Relaxed structures from a DFT study of Si on Ru's site at the prismatic ⟨a⟩ edge dislocation in Ru (P63/mmc)

They can include metastable forms and reference structures, such as a clean host or a free molecule. Learned potentials proposed many of the starting structures, and made any amorphous part.

The defect in the dipole's cell (Ru647Si), relaxed in PBEsol with the first 430 atoms held:
648
Lattice="36.5623 0 0 1.2785 27.9945 0 0 0 8.4954" pbc="T T T"
Ru 24.765 1.202 0.001
Ru 27.54 1.221 0.001
Ru 21.99 1.262 0.001
Ru 30.333 1.317 0.001
Ru 19.19 1.385 0.001
Ru 33.139 1.44 0.001
Ru 16.396 1.511 0.001
Ru 13.59 1.647 0.001
Ru 35.95 1.571 0.001
Ru 10.767 1.772 0.001
Ru 26.142 3.534 0.001
Ru 20.654 3.629 0.001
Ru 23.401 3.554 0.001
Ru 28.887 3.576 0.001
Ru 17.89 3.741 0.001
Ru 31.65 3.666 0.001
Ru 34.426 3.784 0.001
Ru 0.657 3.914 0.001
Ru 15.121 3.865 0.001
Ru 12.313 3.998 0.001
Ru 3.474 4.056 0.001
Ru 9.509 4.143 0.001
Ru 6.395 4.243 0.001
Ru 22.066 5.915 0.001
Ru 24.777 5.869 0.001
Ru 27.488 5.876 0.001
Ru 30.207 5.932 0.001
Ru 19.352 6 0.001
Ru 32.933 6.026 0.001
Ru 16.627 6.112 0.001
Ru 35.669 6.143 0.001
Ru 13.882 6.231 0.001
Ru 1.887 6.271 0.001
Ru 4.671 6.44 0
Ru 8.126 6.424 0.002
Ru 11.076 6.373 0.001
Ru 23.445 8.224 0.001
Ru 26.122 8.202 0.002
Ru 28.802 8.229 0.001
Ru 20.774 8.295 0.001
Ru 31.477 8.304 0.001
Ru 18.115 8.397 0.001
Ru 34.137 8.417 0.001
Ru 15.479 8.521 0.001
Ru 36.764 8.554 0.001
Ru 2.775 8.739 0.001
Ru 12.884 8.674 0.001
Ru 5.314 8.927 0
Ru 10.343 8.872 0.001
Ru 7.816 8.973 0
Ru 24.787 10.545 0.002
Ru 27.44 10.544 0.001
Ru 22.142 10.601 0.001
Ru 30.089 10.6 0.002
Ru 19.509 10.702 0.001
Ru 32.725 10.705 0.001
Ru 16.89 10.828 0.001
Ru 35.343 10.842 0.001
Ru 1.378 11.002 0.001
Ru 14.286 10.968 0.001
Ru 11.699 11.111 0
Ru 23.478 12.915 0.002
Ru 26.106 12.871 0.002
Ru 28.738 12.902 0.002
Ru 20.863 13.015 0.002
Ru 31.356 13.002 0.001
Ru 18.256 13.143 0.001
Ru 33.964 13.14 0.001
Ru 15.657 13.281 0.001
Ru 24.801 15.219 0.002
Ru 27.408 15.195 0.002
Ru 22.201 15.318 0.001
Ru 30.01 15.296 0.002
Ru 32.605 15.429 0.001
Ru 19.609 15.453 0.001
Ru 17.01 15.596 0.001
Ru 26.113 17.502 0.002
Ru 23.556 17.621 0.002
Ru 28.656 17.57 0.002
Ru 31.23 17.734 0.002
Ru 20.979 17.776 0.001
Ru 18.384 17.911 0.001
Ru 24.909 19.923 0.001
Ru 22.401 20.035 0.002
Ru 27.337 19.977 0.003
Ru 29.827 19.96 0.001
Ru 19.825 20.2 0.001
Ru 32.367 20.16 0.001
Ru 17.189 20.329 0.001
Ru 24.338 22.386 0.001
Ru 27.632 22.355 0.001
Ru 30.596 22.431 0.001
Ru 21.509 22.469 0.001
Ru 18.721 22.591 0.001
Ru 26.011 24.479 0.002
Ru 28.972 24.601 0.001
Ru 23.066 24.681 0.001
Ru 20.261 24.809 0.001
Ru 31.834 24.757 0.001
Ru 17.467 24.945 0.001
Ru 24.633 26.893 0.001
Ru 27.444 26.863 0.001
Ru 21.782 27.03 0.001
Ru 30.282 26.962 0.001
Ru 33.114 27.098 0.001
Ru 18.981 27.157 0.001
Ru 16.175 27.292 0.001
Ru 26.152 0.435 2.125
Ru 23.372 0.461 2.125
Ru 28.958 0.516 2.125
Ru 20.559 0.578 2.125
Ru 31.766 0.639 2.125
Ru 17.763 0.703 2.125
Ru 14.957 0.839 2.125
Ru 34.579 0.771 2.125
Ru 12.157 0.965 2.125
Ru 22.014 2.82 2.125
Ru 24.768 2.768 2.125
Ru 27.522 2.782 2.125
Ru 19.245 2.928 2.125
Ru 30.288 2.863 2.125
Ru 16.472 3.05 2.125
Ru 33.07 2.978 2.125
Ru 35.86 3.106 2.125
Ru 2.108 3.243 2.125
Ru 13.678 3.187 2.125
Ru 10.872 3.315 2.124
Ru 4.968 3.399 2.125
Ru 7.934 3.515 2.124
Ru 23.413 5.112 2.125
Ru 26.134 5.093 2.125
Ru 28.861 5.13 2.125
Ru 20.689 5.183 2.125
Ru 31.595 5.213 2.125
Ru 17.957 5.288 2.125
Ru 34.339 5.323 2.125
Ru 0.541 5.446 2.125
Ru 15.217 5.404 2.125
Ru 12.43 5.527 2.125
Ru 3.346 5.568 2.125
Ru 6.318 5.638 2.125
Ru 9.603 5.611 2.124
Ru 24.779 7.427 2.125
Ru 27.469 7.432 2.125
Ru 22.092 7.472 2.125
Ru 30.161 7.484 2.125
Ru 19.414 7.556 2.125
Ru 32.845 7.577 2.125
Ru 16.748 7.666 2.125
Ru 35.508 7.695 2.125
Ru 1.57 7.84 2.125
Ru 14.112 7.795 2.125
Ru 4.108 8.04 2.125
Ru 6.596 8.019 2.122
Ru 11.534 7.96 2.124
Ru 9.025 8.075 2.125
Ru 23.453 9.779 2.125
Ru 26.115 9.755 2.125
Ru 28.778 9.782 2.125
Ru 20.803 9.855 2.125
Ru 31.433 9.858 2.125
Ru 18.169 9.961 2.125
Ru 34.069 9.974 2.125
Ru 15.552 10.085 2.125
Ru 36.681 10.11 2.125
Ru 12.957 10.219 2.124
Ru 2.706 10.267 2.124
Ru 10.38 10.374 2.124
Ru 24.786 12.099 2.125
Ru 27.429 12.095 2.126
Ru 22.152 12.162 2.125
Ru 30.068 12.155 2.125
Ru 19.533 12.269 2.125
Ru 32.691 12.267 2.125
Ru 16.926 12.399 2.125
Ru 35.298 12.409 2.125
Ru 14.328 12.541 2.125
Ru 26.103 14.41 2.126
Ru 28.726 14.444 2.126
Ru 23.483 14.462 2.125
Ru 20.877 14.573 2.125
Ru 31.336 14.554 2.125
Ru 18.28 14.714 2.125
Ru 33.936 14.703 2.125
Ru 15.679 14.852 2.125
Ru 27.396 16.73 2.126
Ru 24.816 16.764 2.125
Ru 29.973 16.85 2.126
Ru 22.238 16.884 2.125
Ru 19.65 17.027 2.125
Ru 32.559 16.998 2.125
Ru 17.046 17.167 2.125
Ru 26.119 19.024 2.126
Ru 23.592 19.123 2.125
Ru 28.622 19.073 2.126
Ru 21.052 19.321 2.125
Ru 31.161 19.262 2.125
Ru 18.457 19.474 2.125
Ru 22.864 21.622 2.125
Ru 25.816 21.575 2.124
Ru 29.276 21.558 2.126
Ru 32.054 21.729 2.125
Ru 20.056 21.765 2.125
Ru 17.312 21.883 2.125
Ru 27.551 23.753 2.124
Ru 24.431 23.853 2.125
Ru 30.466 23.945 2.125
Ru 21.627 23.997 2.125
Ru 18.818 24.131 2.125
Ru 26.044 26.086 2.125
Ru 23.173 26.223 2.125
Ru 28.871 26.155 2.125
Ru 20.35 26.348 2.125
Ru 31.738 26.294 2.125
Ru 17.544 26.485 2.125
Ru 24.765 1.202 4.249
Ru 27.54 1.221 4.249
Ru 21.99 1.262 4.249
Ru 30.333 1.317 4.249
Ru 19.19 1.385 4.249
Ru 33.139 1.44 4.249
Ru 16.396 1.511 4.249
Ru 13.59 1.647 4.249
Ru 35.95 1.571 4.249
Ru 10.767 1.772 4.249
Ru 26.142 3.534 4.249
Ru 20.654 3.629 4.249
Ru 23.401 3.554 4.249
Ru 28.887 3.576 4.249
Ru 17.89 3.741 4.249
Ru 31.65 3.666 4.249
Ru 34.426 3.784 4.249
Ru 0.657 3.914 4.249
Ru 15.121 3.864 4.249
Ru 12.313 3.998 4.249
Ru 3.474 4.056 4.248
Ru 9.509 4.143 4.249
Ru 6.395 4.243 4.249
Ru 22.066 5.915 4.249
Ru 24.777 5.869 4.249
Ru 27.488 5.876 4.249
Ru 30.207 5.932 4.249
Ru 19.352 6 4.249
Ru 32.933 6.026 4.249
Ru 16.627 6.112 4.249
Ru 35.669 6.143 4.249
Ru 13.882 6.231 4.248
Ru 1.887 6.271 4.248
Ru 4.671 6.439 4.248
Ru 8.126 6.424 4.25
Ru 11.076 6.373 4.249
Ru 23.445 8.224 4.249
Ru 26.122 8.202 4.249
Ru 28.802 8.229 4.249
Ru 20.774 8.295 4.249
Ru 31.477 8.304 4.249
Ru 18.115 8.397 4.249
Ru 34.137 8.417 4.249
Ru 15.479 8.521 4.249
Ru 36.764 8.554 4.249
Ru 2.775 8.739 4.248
Ru 12.884 8.674 4.248
Ru 5.314 8.927 4.248
Ru 10.343 8.872 4.249
Ru 7.816 8.973 4.247
Ru 24.787 10.545 4.249
Ru 27.44 10.544 4.249
Ru 22.142 10.601 4.249
Ru 30.089 10.6 4.249
Ru 19.509 10.702 4.249
Ru 32.725 10.705 4.249
Ru 16.89 10.828 4.249
Ru 35.343 10.842 4.249
Ru 1.378 11.002 4.248
Ru 14.286 10.968 4.249
Ru 11.699 11.111 4.248
Ru 23.478 12.915 4.249
Ru 26.106 12.871 4.249
Ru 28.738 12.902 4.249
Ru 20.863 13.015 4.249
Ru 31.356 13.002 4.249
Ru 18.256 13.143 4.249
Ru 33.964 13.14 4.249
Ru 15.657 13.281 4.249
Ru 24.801 15.219 4.25
Ru 27.408 15.195 4.249
Ru 22.201 15.318 4.249
Ru 30.01 15.296 4.249
Ru 32.605 15.429 4.249
Ru 19.609 15.453 4.249
Ru 17.01 15.596 4.249
Ru 26.113 17.502 4.25
Ru 23.556 17.621 4.249
Ru 28.656 17.57 4.25
Ru 31.23 17.734 4.249
Ru 20.979 17.776 4.249
Ru 18.384 17.911 4.249
Ru 24.909 19.923 4.249
Ru 22.401 20.035 4.249
Ru 29.827 19.96 4.249
Ru 19.825 20.2 4.249
Ru 32.367 20.16 4.249
Ru 17.189 20.329 4.249
Ru 24.338 22.386 4.249
Ru 27.632 22.355 4.248
Ru 30.596 22.431 4.249
Ru 21.509 22.469 4.249
Ru 18.721 22.591 4.249
Ru 26.011 24.479 4.25
Ru 28.972 24.601 4.249
Ru 23.066 24.681 4.249
Ru 20.261 24.809 4.249
Ru 31.834 24.757 4.249
Ru 17.467 24.945 4.249
Ru 24.633 26.893 4.249
Ru 27.444 26.863 4.249
Ru 21.782 27.03 4.249
Ru 30.282 26.962 4.249
Ru 33.114 27.098 4.249
Ru 18.981 27.157 4.249
Ru 16.175 27.292 4.249
Ru 27.337 19.977 4.251
Ru 26.152 0.435 6.373
Ru 23.372 0.461 6.373
Ru 28.958 0.516 6.373
Ru 20.559 0.578 6.373
Ru 31.766 0.639 6.373
Ru 17.763 0.703 6.373
Ru 14.957 0.839 6.372
Ru 34.579 0.771 6.373
Ru 12.157 0.965 6.373
Ru 22.014 2.82 6.373
Ru 24.768 2.768 6.373
Ru 27.522 2.782 6.373
Ru 19.245 2.928 6.373
Ru 30.288 2.863 6.373
Ru 16.472 3.05 6.373
Ru 33.07 2.978 6.373
Ru 35.86 3.106 6.372
Ru 2.108 3.243 6.372
Ru 13.678 3.187 6.373
Ru 10.872 3.315 6.372
Ru 4.968 3.399 6.372
Ru 7.934 3.515 6.372
Ru 23.413 5.112 6.373
Ru 26.134 5.093 6.373
Ru 28.861 5.13 6.373
Ru 20.689 5.183 6.373
Ru 31.595 5.213 6.373
Ru 17.957 5.288 6.373
Ru 34.339 5.323 6.372
Ru 0.541 5.446 6.372
Ru 15.217 5.404 6.373
Ru 12.43 5.527 6.373
Ru 3.346 5.568 6.373
Ru 6.318 5.638 6.373
Ru 9.602 5.611 6.372
Ru 24.779 7.427 6.373
Ru 27.469 7.432 6.373
Ru 22.092 7.472 6.373
Ru 30.161 7.484 6.373
Ru 19.414 7.556 6.373
Ru 32.845 7.577 6.372
Ru 16.748 7.666 6.373
Ru 35.508 7.695 6.373
Ru 1.57 7.84 6.373
Ru 14.112 7.795 6.372
Ru 4.108 8.04 6.372
Ru 6.596 8.019 6.37
Ru 11.534 7.96 6.372
Ru 9.025 8.075 6.372
Ru 23.453 9.779 6.373
Ru 26.115 9.755 6.373
Ru 28.778 9.782 6.373
Ru 20.803 9.855 6.373
Ru 31.433 9.858 6.373
Ru 18.169 9.961 6.373
Ru 34.069 9.974 6.373
Ru 15.552 10.085 6.372
Ru 36.681 10.11 6.372
Ru 12.957 10.219 6.372
Ru 2.706 10.267 6.372
Ru 10.38 10.374 6.372
Ru 24.786 12.099 6.373
Ru 27.429 12.095 6.373
Ru 22.152 12.162 6.373
Ru 30.068 12.155 6.373
Ru 19.533 12.269 6.373
Ru 32.691 12.267 6.373
Ru 16.926 12.399 6.372
Ru 35.298 12.409 6.372
Ru 14.328 12.541 6.372
Ru 26.103 14.41 6.373
Ru 28.726 14.444 6.373
Ru 23.483 14.462 6.373
Ru 20.877 14.573 6.373
Ru 31.336 14.554 6.373
Ru 18.28 14.714 6.372
Ru 33.936 14.703 6.373
Ru 15.679 14.852 6.372
Ru 27.396 16.73 6.373
Ru 24.816 16.764 6.373
Ru 29.973 16.85 6.373
Ru 22.238 16.884 6.373
Ru 19.65 17.027 6.373
Ru 32.559 16.998 6.373
Ru 17.046 17.167 6.372
Ru 26.119 19.024 6.374
Ru 23.592 19.123 6.373
Ru 28.622 19.073 6.373
Ru 21.052 19.321 6.373
Ru 31.161 19.262 6.373
Ru 18.457 19.474 6.373
Ru 22.864 21.622 6.372
Ru 25.816 21.575 6.371
Ru 29.276 21.558 6.373
Ru 32.054 21.729 6.372
Ru 20.056 21.765 6.373
Ru 17.312 21.883 6.372
Ru 27.551 23.753 6.372
Ru 24.431 23.853 6.372
Ru 30.466 23.945 6.373
Ru 21.627 23.997 6.372
Ru 18.818 24.131 6.372
Ru 26.044 26.086 6.373
Ru 23.173 26.223 6.373
Ru 28.871 26.155 6.373
Ru 20.35 26.348 6.372
Ru 31.738 26.294 6.373
Ru 17.544 26.485 6.372
Ru 2.203 1.705 0.001
Ru 5.069 1.843 0.001
Ru 7.898 1.908 0.001
Ru 3.964 11.15 0
Ru 9.12 11.232 0.001
Ru 6.54 11.267 0
Ru 36.562 13.297 0.001
Ru 2.6 13.446 0.001
Ru 13.059 13.422 0.001
Ru 10.453 13.534 0.001
Ru 5.21 13.553 0.001
Ru 7.834 13.586 0
Ru 35.2 15.59 0.001
Ru 1.246 15.731 0.001
Ru 14.403 15.726 0.001
Ru 3.868 15.842 0.001
Ru 11.784 15.833 0.001
Ru 6.507 15.904 0.001
Ru 9.151 15.896 0.001
Ru 33.817 17.889 0.001
Ru 15.768 18.034 0.001
Ru 36.43 18.025 0.001
Ru 2.504 18.14 0.002
Ru 13.133 18.141 0.001
Ru 5.158 18.211 0.001
Ru 7.822 18.237 0.002
Ru 10.483 18.216 0.001
Ru 34.992 20.303 0.001
Ru 1.091 20.421 0.002
Ru 14.523 20.438 0.001
Ru 3.773 20.513 0.002
Ru 11.846 20.523 0.002
Ru 6.467 20.565 0.002
Ru 9.161 20.57 0.001
Ru 33.399 22.553 0.001
Ru 15.982 22.707 0.001
Ru 36.161 22.676 0.002
Ru 2.346 22.783 0.002
Ru 13.25 22.812 0.002
Ru 5.073 22.869 0.002
Ru 7.808 22.906 0.002
Ru 10.523 22.881 0.002
Ru 34.642 24.894 0.002
Ru 37.431 25.021 0.002
Ru 3.65 25.135 0.002
Ru 14.694 25.067 0.001
Ru 6.416 25.213 0.002
Ru 9.171 25.228 0.002
Ru 11.925 25.175 0.002
Ru 35.924 27.228 0.002
Ru 2.174 27.36 0.002
Ru 13.38 27.417 0.001
Ru 4.982 27.481 0.002
Ru 10.567 27.533 0.001
Ru 7.786 27.56 0.002
Ru 0.828 0.9 2.126
Ru 3.659 1.036 2.125
Ru 6.496 1.134 2.125
Ru 9.307 1.1 2.126
Ru 5.28 10.43 2.124
Ru 7.823 10.495 2.124
Ru 1.332 12.571 2.125
Ru 3.926 12.704 2.124
Ru 11.734 12.678 2.125
Ru 6.529 12.803 2.124
Ru 9.135 12.778 2.124
Ru 36.534 14.859 2.125
Ru 2.581 14.997 2.126
Ru 13.073 14.98 2.124
Ru 5.198 15.095 2.123
Ru 7.83 15.125 2.123
Ru 10.456 15.081 2.126
Ru 35.156 17.157 2.125
Ru 1.211 17.294 2.126
Ru 14.428 17.293 2.124
Ru 3.847 17.397 2.125
Ru 9.149 17.449 2.124
Ru 11.794 17.395 2.125
Ru 6.496 17.451 2.119
Ru 33.736 19.446 2.126
Ru 15.821 19.598 2.125
Ru 36.363 19.583 2.127
Ru 2.46 19.694 2.126
Ru 13.162 19.701 2.127
Ru 5.143 19.773 2.118
Ru 7.806 19.799 2.116
Ru 10.492 19.771 2.125
Ru 34.833 21.855 2.125
Ru 1.005 21.972 2.124
Ru 14.585 21.994 2.125
Ru 3.729 22.064 2.119
Ru 6.45 22.111 2.118
Ru 9.161 22.125 2.118
Ru 11.872 22.08 2.124
Ru 33.284 24.085 2.126
Ru 36.075 24.215 2.126
Ru 2.289 24.332 2.124
Ru 16.049 24.254 2.125
Ru 5.05 24.42 2.126
Ru 10.538 24.442 2.124
Ru 13.285 24.366 2.126
Ru 7.798 24.462 2.125
Ru 34.553 26.428 2.125
Ru 14.748 26.61 2.125
Ru 37.364 26.558 2.125
Ru 3.606 26.68 2.127
Ru 11.948 26.732 2.125
Ru 6.399 26.775 2.126
Ru 9.174 26.792 2.127
Ru 2.204 1.704 4.249
Ru 5.069 1.842 4.249
Ru 7.896 1.907 4.249
Ru 3.964 11.151 4.248
Ru 9.12 11.233 4.248
Ru 6.541 11.269 4.248
Ru 36.563 13.298 4.249
Ru 2.601 13.446 4.248
Ru 13.059 13.424 4.248
Ru 10.452 13.535 4.248
Ru 5.209 13.553 4.248
Ru 7.835 13.586 4.248
Ru 35.201 15.591 4.249
Ru 1.246 15.731 4.249
Ru 14.402 15.727 4.248
Ru 11.784 15.833 4.248
Ru 3.876 15.86 4.249
Ru 6.507 15.902 4.248
Ru 9.142 15.914 4.248
Ru 33.818 17.889 4.249
Ru 15.766 18.034 4.249
Ru 36.43 18.024 4.249
Ru 2.504 18.14 4.249
Ru 13.133 18.139 4.249
Ru 5.164 18.203 4.249
Ru 7.814 18.231 4.248
Ru 10.482 18.217 4.249
Ru 34.993 20.303 4.249
Ru 1.109 20.422 4.25
Ru 14.522 20.439 4.249
Ru 11.826 20.523 4.25
Si 6.469 20.576 4.249
Ru 9.163 20.579 4.25
Ru 33.401 22.553 4.249
Ru 15.98 22.707 4.249
Ru 36.16 22.675 4.25
Ru 13.252 22.811 4.249
Ru 10.523 22.883 4.25
Ru 34.644 24.893 4.249
Ru 37.429 25.021 4.25
Ru 3.663 25.122 4.25
Ru 14.692 25.066 4.249
Ru 9.159 25.214 4.25
Ru 11.926 25.176 4.249
Ru 35.925 27.228 4.249
Ru 2.175 27.357 4.25
Ru 13.378 27.417 4.249
Ru 4.983 27.482 4.249
Ru 10.567 27.531 4.249
Ru 7.785 27.561 4.249
Ru 3.77 20.522 4.25
Ru 2.345 22.785 4.25
Ru 5.061 22.863 4.25
Ru 7.82 22.902 4.25
Ru 6.416 25.21 4.25
Ru 0.828 0.9 6.372
Ru 3.659 1.036 6.373
Ru 6.496 1.133 6.373
Ru 9.307 1.1 6.372
Ru 5.28 10.43 6.371
Ru 7.823 10.495 6.372
Ru 1.332 12.571 6.372
Ru 3.926 12.704 6.372
Ru 11.734 12.679 6.372
Ru 6.529 12.803 6.372
Ru 9.135 12.777 6.372
Ru 36.534 14.859 6.373
Ru 2.581 14.996 6.371
Ru 13.073 14.98 6.372
Ru 5.198 15.095 6.374
Ru 7.83 15.125 6.374
Ru 10.456 15.081 6.371
Ru 35.156 17.156 6.373
Ru 1.211 17.294 6.373
Ru 14.427 17.293 6.373
Ru 3.848 17.397 6.374
Ru 9.149 17.45 6.373
Ru 11.794 17.394 6.372
Ru 6.497 17.451 6.379
Ru 33.736 19.446 6.373
Ru 15.821 19.598 6.372
Ru 36.363 19.583 6.372
Ru 2.46 19.693 6.374
Ru 13.162 19.701 6.371
Ru 5.144 19.772 6.383
Ru 7.806 19.798 6.382
Ru 10.492 19.771 6.374
Ru 34.833 21.855 6.373
Ru 1.005 21.972 6.375
Ru 14.585 21.994 6.373
Ru 3.729 22.064 6.382
Ru 6.45 22.11 6.383
Ru 9.161 22.125 6.382
Ru 11.873 22.081 6.375
Ru 33.284 24.085 6.373
Ru 36.075 24.215 6.373
Ru 2.289 24.332 6.375
Ru 16.048 24.254 6.373
Ru 5.05 24.42 6.374
Ru 10.537 24.442 6.375
Ru 13.285 24.366 6.373
Ru 7.798 24.462 6.375
Ru 34.553 26.428 6.373
Ru 14.748 26.61 6.373
Ru 37.364 26.558 6.373
Ru 3.606 26.679 6.372
Ru 11.948 26.732 6.373
Ru 6.399 26.774 6.373
Ru 9.174 26.792 6.372

The defect in the perfect supercell (Ru255Si), relaxed in PBEsol with the first 38 atoms held:
256
Lattice="21.528 0 0 10.764 18.6438 0 0 0 8.4954" pbc="T T T"
Ru 10.762 1.553 0
Ru 10.762 6.214 0
Ru 9.417 8.544 0
Ru 12.108 8.544 0
Ru 16.144 10.874 0
Ru 26.908 10.874 0
Ru 20.181 13.205 0
Ru 22.872 13.205 0
Ru 21.526 15.535 0
Ru 10.766 3.108 2.124
Ru 10.766 7.769 2.124
Ru 6.729 10.1 2.124
Ru 14.802 10.1 2.124
Ru 18.839 12.43 2.124
Ru 21.53 12.43 2.124
Ru 24.221 12.43 2.124
Ru 20.184 14.761 2.124
Ru 22.875 14.761 2.124
Ru 21.53 17.091 2.124
Ru 10.762 1.553 4.248
Ru 10.762 6.214 4.248
Ru 9.417 8.544 4.248
Ru 12.108 8.544 4.248
Ru 16.144 10.874 4.248
Ru 26.908 10.874 4.248
Ru 20.181 13.205 4.248
Ru 22.872 13.205 4.248
Ru 21.526 15.535 4.248
Ru 10.766 3.108 6.372
Ru 10.766 7.769 6.372
Ru 6.729 10.1 6.372
Ru 14.802 10.1 6.372
Ru 18.839 12.43 6.372
Ru 21.53 12.43 6.372
Ru 24.221 12.43 6.372
Ru 20.184 14.761 6.372
Ru 22.875 14.761 6.372
Ru 21.53 17.091 6.372
Ru 2.695 1.563 0.003
Ru 5.361 1.552 0.001
Ru 8.07 1.553 0.001
Ru 13.453 1.552 0.001
Ru 16.163 1.552 0.002
Ru 18.827 1.564 0.001
Si 21.527 1.553 0.002
Ru 4.033 3.883 0.001
Ru 6.727 3.882 0.001
Ru 9.415 3.883 0
Ru 12.109 3.883 0.001
Ru 14.797 3.882 0.001
Ru 17.489 3.882 0.002
Ru 20.167 3.884 0.001
Ru 22.884 3.883 0.003
Ru 5.38 6.215 0.001
Ru 8.07 6.213 0.001
Ru 13.454 6.213 0.001
Ru 16.144 6.215 0.001
Ru 18.845 6.197 0.001
Ru 21.526 6.211 0.002
Ru 24.207 6.197 0.001
Ru 6.725 8.543 0
Ru 14.8 8.543 0.001
Ru 17.49 8.544 0.001
Ru 20.181 8.544 0.001
Ru 22.871 8.544 0.001
Ru 25.562 8.543 0.001
Ru 8.071 10.876 0.001
Ru 10.762 10.876 0.001
Ru 13.452 10.876 0.001
Ru 18.836 10.873 0.001
Ru 21.526 10.873 0.001
Ru 24.216 10.873 0.001
Ru 9.415 13.204 0.001
Ru 12.109 13.205 0.001
Ru 14.799 13.205 0.001
Ru 17.489 13.206 0.001
Ru 25.564 13.206 0
Ru 28.253 13.204 0.001
Ru 10.761 15.536 0.002
Ru 16.144 15.536 0.001
Ru 18.833 15.536 0.001
Ru 24.218 15.536 0.001
Ru 26.907 15.536 0.001
Ru 13.444 15.553 0.001
Ru 29.608 15.553 0.002
Ru 12.101 17.854 0.001
Ru 14.797 17.868 0.002
Ru 17.489 17.865 0.001
Ru 20.178 17.866 0.001
Ru 22.873 17.866 0
Ru 25.562 17.865 0.001
Ru 28.254 17.866 0
Ru 30.95 17.853 0.001
Ru 1.339 0.782 2.133
Ru 4.039 0.778 2.126
Ru 6.729 0.78 2.123
Ru 9.419 0.778 2.124
Ru 12.113 0.778 2.124
Ru 14.803 0.779 2.124
Ru 17.493 0.779 2.127
Ru 20.192 0.782 2.133
Ru 2.695 3.11 2.132
Ru 5.384 3.11 2.127
Ru 8.074 3.108 2.124
Ru 13.457 3.108 2.125
Ru 16.147 3.108 2.127
Ru 18.84 3.109 2.134
Ru 21.529 3.1 2.133
Ru 4.039 5.439 2.127
Ru 6.729 5.439 2.124
Ru 9.42 5.439 2.124
Ru 12.111 5.439 2.124
Ru 14.803 5.438 2.125
Ru 17.493 5.439 2.127
Ru 20.183 5.438 2.127
Ru 22.876 5.44 2.126
Ru 5.384 7.769 2.124
Ru 8.075 7.769 2.124
Ru 13.457 7.769 2.124
Ru 16.148 7.769 2.124
Ru 18.838 7.768 2.123
Ru 21.53 7.769 2.124
Ru 24.222 7.768 2.123
Ru 9.421 10.1 2.124
Ru 12.111 10.1 2.124
Ru 17.493 10.098 2.124
Ru 20.184 10.1 2.125
Ru 22.875 10.099 2.125
Ru 25.566 10.098 2.124
Ru 8.075 12.431 2.125
Ru 10.766 12.431 2.125
Ru 13.457 12.431 2.124
Ru 16.146 12.431 2.124
Ru 26.913 12.431 2.124
Ru 9.42 14.761 2.127
Ru 12.111 14.761 2.127
Ru 14.8 14.761 2.123
Ru 17.493 14.761 2.125
Ru 25.566 14.76 2.125
Ru 28.259 14.76 2.124
Ru 10.766 17.091 2.134
Ru 13.455 17.091 2.127
Ru 16.148 17.091 2.124
Ru 18.838 17.091 2.125
Ru 24.22 17.091 2.125
Ru 26.913 17.092 2.125
Ru 29.603 17.091 2.126
Ru 2.693 1.554 4.249
Ru 5.38 1.553 4.249
Ru 8.072 1.552 4.248
Ru 13.452 1.552 4.248
Ru 16.144 1.552 4.249
Ru 18.832 1.552 4.248
Ru 21.526 1.553 4.25
Ru 4.033 3.882 4.249
Ru 6.726 3.883 4.249
Ru 9.417 3.883 4.248
Ru 12.107 3.883 4.248
Ru 14.798 3.883 4.249
Ru 17.491 3.882 4.249
Ru 22.875 3.886 4.249
Ru 5.38 6.214 4.249
Ru 8.071 6.214 4.248
Ru 13.453 6.213 4.248
Ru 16.143 6.214 4.249
Ru 18.835 6.214 4.249
Ru 21.526 6.214 4.249
Ru 24.217 6.214 4.249
Ru 6.726 8.544 4.248
Ru 14.798 8.544 4.248
Ru 17.49 8.545 4.248
Ru 20.181 8.543 4.249
Ru 22.872 8.543 4.249
Ru 25.563 8.545 4.248
Ru 8.071 10.874 4.248
Ru 10.762 10.874 4.248
Ru 13.453 10.874 4.248
Ru 18.835 10.874 4.248
Ru 21.526 10.874 4.248
Ru 24.217 10.874 4.248
Ru 9.417 13.204 4.249
Ru 12.108 13.204 4.249
Ru 14.799 13.205 4.248
Ru 17.49 13.205 4.248
Ru 25.563 13.205 4.248
Ru 28.253 13.204 4.248
Ru 10.762 15.537 4.249
Ru 13.454 15.536 4.249
Ru 16.144 15.536 4.249
Ru 18.834 15.536 4.248
Ru 24.217 15.536 4.248
Ru 26.908 15.536 4.248
Ru 29.599 15.535 4.249
Ru 14.799 17.866 4.249
Ru 17.489 17.866 4.249
Ru 20.18 17.866 4.248
Ru 22.871 17.866 4.248
Ru 25.563 17.866 4.249
Ru 28.253 17.866 4.249
Ru 30.942 17.864 4.249
Ru 20.179 3.886 4.251
Ru 12.109 17.864 4.251
Ru 1.34 0.783 6.364
Ru 4.04 0.779 6.371
Ru 6.729 0.78 6.374
Ru 9.419 0.778 6.372
Ru 12.113 0.778 6.373
Ru 14.803 0.779 6.374
Ru 17.493 0.779 6.372
Ru 20.192 0.783 6.369
Ru 2.693 3.109 6.366
Ru 5.385 3.109 6.371
Ru 8.074 3.108 6.372
Ru 13.457 3.108 6.372
Ru 16.148 3.108 6.371
Ru 18.838 3.108 6.366
Ru 21.53 3.1 6.364
Ru 4.039 5.44 6.371
Ru 6.73 5.439 6.372
Ru 9.42 5.439 6.372
Ru 12.111 5.439 6.372
Ru 14.803 5.438 6.373
Ru 17.493 5.439 6.371
Ru 20.184 5.438 6.373
Ru 22.877 5.44 6.371
Ru 5.383 7.769 6.372
Ru 8.075 7.769 6.372
Ru 13.457 7.769 6.372
Ru 16.148 7.769 6.373
Ru 18.838 7.768 6.374
Ru 21.53 7.769 6.373
Ru 24.222 7.768 6.374
Ru 9.421 10.1 6.372
Ru 12.111 10.1 6.372
Ru 17.494 10.098 6.372
Ru 20.184 10.1 6.372
Ru 22.875 10.1 6.372
Ru 25.566 10.098 6.372
Ru 8.075 12.431 6.372
Ru 10.766 12.431 6.373
Ru 13.457 12.431 6.373
Ru 16.146 12.431 6.372
Ru 26.913 12.431 6.373
Ru 9.42 14.761 6.371
Ru 12.111 14.76 6.371
Ru 14.801 14.76 6.374
Ru 17.493 14.76 6.372
Ru 25.567 14.761 6.372
Ru 28.259 14.761 6.374
Ru 10.765 17.09 6.365
Ru 13.456 17.092 6.372
Ru 16.147 17.091 6.373
Ru 18.839 17.091 6.372
Ru 24.221 17.091 6.372
Ru 26.911 17.091 6.373
Ru 29.603 17.091 6.372
